Relaxed structures: P63/mmc TaS2(0001) on Cmcm BaPdS2(010)

4 cells of TaS2(0001) on 1 of BaPdS2(010), with [1-100] along [001]; the film is strained by +2.0% and −2.6% in the plane and +0.3% along its normal. The learned potential PET-MAD placed the film on the substrate, for up to three pairs of terminations. DFT then relaxed up to 6 Å on each side of the interface, with the rest of the substrate held and the rest of the film rigid, and the same atoms of each slab alone.

The interface (10 Ba, 10 Pd, 36 S and 8 Ta atoms), relaxed in r2SCAN+rVV10:
64
Lattice="5.6048 0 0 0 6.7771 0 0 0 50.4" pbc="T T F"
Ba 1.395 3.394 7.125
S 4.201 1.616 7.459
S 4.202 5.174 7.462
Pd 2.806 0.006 8.512
Pd 5.601 0.007 8.509
S 1.401 1.62 9.58
S 1.4 5.168 9.58
Ba 4.206 3.389 10.157
Ba 1.401 0 12.283
S 4.204 1.78 12.86
S 4.204 4.997 12.86
Pd 0 3.389 13.888
Pd 2.802 3.389 13.888
S 1.401 1.78 14.916
S 1.401 4.997 14.916
Ba 4.204 0 15.493
Ba 1.401 3.389 17.617
S 4.204 1.609 18.193
S 4.204 5.168 18.193
Pd 0 0 19.221
Pd 2.802 0 19.221
S 1.401 1.609 20.25
S 1.401 5.168 20.25
Ba 4.204 3.389 20.826
Ba 1.401 0 22.95
S 4.204 1.78 23.527
S 4.204 4.997 23.527
Pd 0 3.389 24.555
Pd 2.802 3.389 24.555
S 1.401 1.78 25.583
S 1.401 4.997 25.583
Ba 4.204 0 26.16
Ba 1.402 3.387 28.308
S 4.219 1.63 28.837
S 4.219 5.138 28.835
Pd 2.817 6.772 29.847
Pd 0.016 6.772 29.856
S 1.419 1.567 30.884
S 1.419 5.201 30.885
Ba 4.18 3.385 31.495
S 5.027 1.684 34.144
S 2.208 3.381 34.122
S 5.027 5.079 34.145
S 2.212 6.77 34.122
Ta 1.331 1.672 35.697
Ta 4.082 3.382 35.708
Ta 1.331 5.091 35.698
Ta 4.077 6.77 35.698
S 5.028 1.688 37.229
S 2.208 3.383 37.249
S 5.028 5.078 37.229
S 2.214 6.771 37.267
S 3.054 1.653 40.207
S 0.252 3.347 40.207
S 3.054 5.042 40.207
S 0.252 6.736 40.207
Ta 1.166 1.654 41.755
Ta 3.969 3.348 41.755
Ta 1.166 5.042 41.755
Ta 3.969 6.736 41.755
S 3.053 1.652 43.317
S 0.251 3.346 43.317
S 3.053 5.041 43.317
S 0.251 6.735 43.317

The slab of Cmcm BaPdS2(010) alone (10 Ba, 10 Pd and 20 S atoms), relaxed in r2SCAN+rVV10:
40
Lattice="5.6048 0 0 0 6.7771 0 0 0 38.4" pbc="T T F"
Ba 1.395 3.394 7.102
S 4.201 1.616 7.436
S 4.202 5.174 7.439
Pd 2.806 0.006 8.489
Pd 5.601 0.007 8.486
S 1.401 1.62 9.557
S 1.4 5.168 9.557
Ba 4.206 3.389 10.134
Ba 1.401 0 12.26
S 4.204 1.78 12.837
S 4.204 4.997 12.837
Pd 0 3.389 13.865
Pd 2.802 3.389 13.865
S 1.401 1.78 14.893
S 1.401 4.997 14.893
Ba 4.204 0 15.47
Ba 1.401 3.389 17.594
S 4.204 1.609 18.17
S 4.204 5.168 18.17
Pd 0 0 19.198
Pd 2.802 0 19.198
S 1.401 1.609 20.227
S 1.401 5.168 20.227
Ba 4.204 3.389 20.803
Ba 1.401 0 22.927
S 4.204 1.78 23.503
S 4.204 4.997 23.503
Pd 0 3.389 24.532
Pd 2.802 3.389 24.532
S 1.401 1.78 25.56
S 1.401 4.997 25.56
Ba 4.204 0 26.136
Ba 1.401 3.387 28.27
S 4.205 1.607 28.841
S 4.205 5.164 28.839
Pd 0.004 6.774 29.895
Pd 2.801 6.773 29.896
S 1.403 1.596 30.936
S 1.402 5.174 30.937
Ba 4.202 3.386 31.292

The strained slab of P63/mmc TaS2(0001) alone (16 S and 8 Ta atoms), relaxed in r2SCAN+rVV10:
24
Lattice="5.6048 0 0 0 6.7771 0 0 0 22.4" pbc="T T F"
S 2.163 0.006 6.602
S 4.966 1.7 6.602
S 2.164 3.394 6.602
S 4.966 5.088 6.602
Ta 4.048 0.006 8.162
Ta 1.246 1.7 8.162
Ta 4.048 3.394 8.162
Ta 1.246 5.088 8.162
S 2.167 0.005 9.714
S 4.97 1.699 9.714
S 2.167 3.393 9.714
S 4.97 5.088 9.714
S 3.073 1.651 12.689
S 0.271 3.345 12.689
S 3.073 5.039 12.689
S 0.271 6.734 12.689
Ta 1.186 1.651 14.238
Ta 3.988 3.346 14.238
Ta 1.186 5.04 14.238
Ta 3.988 6.734 14.238
S 3.073 1.65 15.799
S 0.27 3.344 15.799
S 3.073 5.038 15.799
S 0.27 6.733 15.799
